Relaxed structures: Zr2C

The amount of Ti in Zr2C was varied, by putting it in place of one Zr atom in cells of 27, 12 and 6 atoms. In each cell the atoms and the lattice relaxed.

Ti substituting for Zr in Zr2C (P-3m1), 5.56% Ti, relaxed in r2SCAN (our DFT code):
{"group": "R3m", "cell": {"a": 9.948, "c": 16.299}, "sites": [["C", "9b", 0.1089, 0.2179, 0.8899], ["C", "9b", 0.1105, 0.5553, 0.2229], ["C", "9b", 0.111, 0.5555, 0.8891], ["Ti", "3a", 0, 0, 0.9567], ["Zr", "3a", 0, 0, 0.3], ["Zr", "3a", 0, 0, 0.6341], ["Zr", "9b", 0.2219, 0.1109, 0.4787], ["Zr", "9b", 0.2219, 0.4439, 0.4774], ["Zr", "9b", 0.222, 0.4441, 0.8109], ["Zr", "18c", 0.0004, 0.3313, 0.9671]]}

Ti substituting for Zr in Zr2C (P-3m1), 5.56% Ti, relaxed in PBEsol (our DFT code):
{"group": "R3m", "cell": {"a": 9.838, "c": 16.135}, "sites": [["C", "9b", 0.109, 0.2181, 0.8897], ["C", "9b", 0.1106, 0.5553, 0.2229], ["C", "9b", 0.1108, 0.5554, 0.8893], ["Ti", "3a", 0, 0, 0.9571], ["Zr", "3a", 0, 0, 0.3004], ["Zr", "3a", 0, 0, 0.6344], ["Zr", "9b", 0.2219, 0.4439, 0.477], ["Zr", "9b", 0.2219, 0.111, 0.4782], ["Zr", "9b", 0.2221, 0.4442, 0.8105], ["Zr", "18c", 0.0003, 0.3312, 0.9675]]}

Ti substituting for Zr in Zr2C (P-3m1), 5.56% Ti, relaxed in HSEsol (our DFT code):
{"group": "R3m", "cell": {"a": 9.838, "c": 16.184}, "sites": [["C", "9b", 0.1086, 0.2173, 0.8899], ["C", "9b", 0.1106, 0.5553, 0.2229], ["C", "9b", 0.111, 0.5555, 0.8893], ["Ti", "3a", 0, 0, 0.9562], ["Zr", "3a", 0, 0, 0.2997], ["Zr", "3a", 0, 0, 0.6336], ["Zr", "9b", 0.2218, 0.4436, 0.4776], ["Zr", "9b", 0.2219, 0.4439, 0.8114], ["Zr", "9b", 0.222, 0.111, 0.479], ["Zr", "18c", 0.0002, 0.3312, 0.9667]]}

Ti substituting for Zr in Zr2C (P-3m1), 5.56% Ti, relaxed in HSE06 (our DFT code):
{"group": "R3m", "cell": {"a": 9.902, "c": 16.294}, "sites": [["C", "9b", 0.1086, 0.2173, 0.8899], ["C", "9b", 0.1105, 0.5553, 0.2229], ["C", "9b", 0.111, 0.5555, 0.8892], ["Ti", "3a", 0, 0, 0.9559], ["Zr", "3a", 0, 0, 0.2994], ["Zr", "3a", 0, 0, 0.6333], ["Zr", "9b", 0.2218, 0.4436, 0.4779], ["Zr", "9b", 0.2219, 0.4438, 0.8117], ["Zr", "9b", 0.222, 0.111, 0.4793], ["Zr", "18c", 0.0002, 0.3312, 0.9664]]}

Ti substituting for Zr in Zr2C (P-3m1), 12.5% Ti, relaxed in r2SCAN (our DFT code):
12
Lattice="-3.2996 -0.0098 -5.4051 3.2996 -0.0098 -5.4051 3.2996 -5.7121 -0.0104" pbc="T T T"
C 1.679 -2.896 -10.782
Zr 1.657 -4.766 -6.689
Zr 4.943 -4.766 -6.689
Zr 0 -1.911 -6.656
Zr 3.3 -1.916 -6.664
C 0 -5.685 -5.393
C 3.3 -5.719 -5.409
C 1.62 -2.886 -5.377
Ti 0 -3.827 -4.289
Zr 3.3 -3.816 -4.135
Zr -1.656 -0.962 -4.128
Zr 1.656 -0.962 -4.128

Ti substituting for Zr in Zr2C (P-3m1), 12.5% Ti, relaxed in PBEsol (our DFT code):
12
Lattice="-3.2635 -0.0116 -5.3504 3.2635 -0.0116 -5.3504 3.2635 -5.6482 -0.0123" pbc="T T T"
C 1.66 -2.866 -10.673
Zr 1.639 -4.713 -6.631
Zr 4.888 -4.713 -6.631
Zr 0 -1.892 -6.597
Zr 3.263 -1.898 -6.604
C 3.263 -5.657 -5.356
C 0 -5.626 -5.343
C 1.604 -2.855 -5.323
Ti 0 -3.787 -4.241
Zr 3.263 -3.777 -4.085
Zr -1.637 -0.953 -4.079
Zr 1.637 -0.953 -4.079

Ti substituting for Zr in Zr2C (P-3m1), 12.5% Ti, relaxed in HSEsol (our DFT code):
12
Lattice="-3.2635 -0.0156 -5.3666 3.2635 -0.0156 -5.3666 3.2635 -5.6461 -0.0165" pbc="T T T"
C 1.664 -2.876 -10.707
Zr 1.639 -4.716 -6.643
Zr 4.887 -4.716 -6.643
Zr 0 -1.893 -6.609
Zr 3.263 -1.899 -6.608
C 3.263 -5.659 -5.379
C 0 -5.621 -5.359
C 1.599 -2.86 -5.34
Ti 0 -3.79 -4.271
Zr 3.263 -3.781 -4.113
Zr -1.636 -0.957 -4.105
Zr 1.636 -0.957 -4.105

Ti substituting for Zr in Zr2C (P-3m1), 12.5% Ti, relaxed in HSE06 (our DFT code):
12
Lattice="-3.2838 -0.01 -5.403 3.2838 -0.01 -5.403 3.2838 -5.6848 -0.0107" pbc="T T T"
C 1.674 -2.884 -10.778
Zr 1.649 -4.744 -6.677
Zr 4.919 -4.744 -6.677
Zr 0 -1.901 -6.647
Zr 3.284 -1.906 -6.647
C 0 -5.655 -5.389
C 3.284 -5.692 -5.409
C 1.61 -2.874 -5.375
Ti 0 -3.809 -4.3
Zr 3.284 -3.8 -4.143
Zr -1.647 -0.957 -4.136
Zr 1.647 -0.957 -4.136

Ti substituting for Zr in Zr2C (P-3m1), 25% Ti, relaxed in r2SCAN (our DFT code):
6
Lattice="3.2727 0 0 -1.6363 2.8342 0 0 0 10.6457" pbc="T T T"
C 0 0 0.145
Ti 0 1.889 1.199
Zr 1.636 0.945 3.985
C 0 0 5.266
Zr 0 1.889 6.551
Zr 1.636 0.945 9.468

Ti substituting for Zr in Zr2C (P-3m1), 25% Ti, relaxed in PBEsol (our DFT code):
6
Lattice="3.2363 0 0 -1.6182 2.8027 0 0 0 10.5472" pbc="T T T"
C 0 0 0.145
Ti 0 1.868 1.198
Zr 1.618 0.934 3.937
C 0 0 5.217
Zr 0 1.868 6.494
Zr 1.618 0.934 9.378

Ti substituting for Zr in Zr2C (P-3m1), 25% Ti, relaxed in LDA (GPAW):
6
Lattice="3.2049 0 0 -1.6024 2.7755 0 0 0 10.4408" pbc="T T T"
C 0 0 0.142
Ti 0 1.85 1.198
Zr 1.602 0.925 3.888
C 0 0 5.161
Zr 0 1.85 6.431
Zr 1.602 0.925 9.281

Ti substituting for Zr in Zr2C (P-3m1), 25% Ti, relaxed in rSCAN (VASP):
6
Lattice="3.2692 0 0 -1.6346 2.8312 0 0 0 10.6404" pbc="T T T"
C 0 0 0.143
Ti 0 1.887 1.2
Zr 1.635 0.944 3.984
C 0 0 5.264
Zr 0 1.887 6.544
Zr 1.635 0.944 9.466

Ti substituting for Zr in Zr2C (P-3m1), 25% Ti, relaxed in HSEsol (our DFT code):
6
Lattice="3.2349 0 0 -1.6174 2.8015 0 0 0 10.5621" pbc="T T T"
C 0 0 0.149
Ti 0 1.868 1.187
Zr 1.617 0.934 3.954
C 0 0 5.224
Zr 0 1.868 6.493
Zr 1.617 0.934 9.398

Ti substituting for Zr in Zr2C (P-3m1), 25% Ti, relaxed in HSE06 (our DFT code):
6
Lattice="3.2561 0 0 -1.628 2.8198 0 0 0 10.6316" pbc="T T T"
C 0 0 0.149
Ti 0 1.88 1.19
Zr 1.628 0.94 3.987
C 0 0 5.259
Zr 0 1.88 6.533
Zr 1.628 0.94 9.461
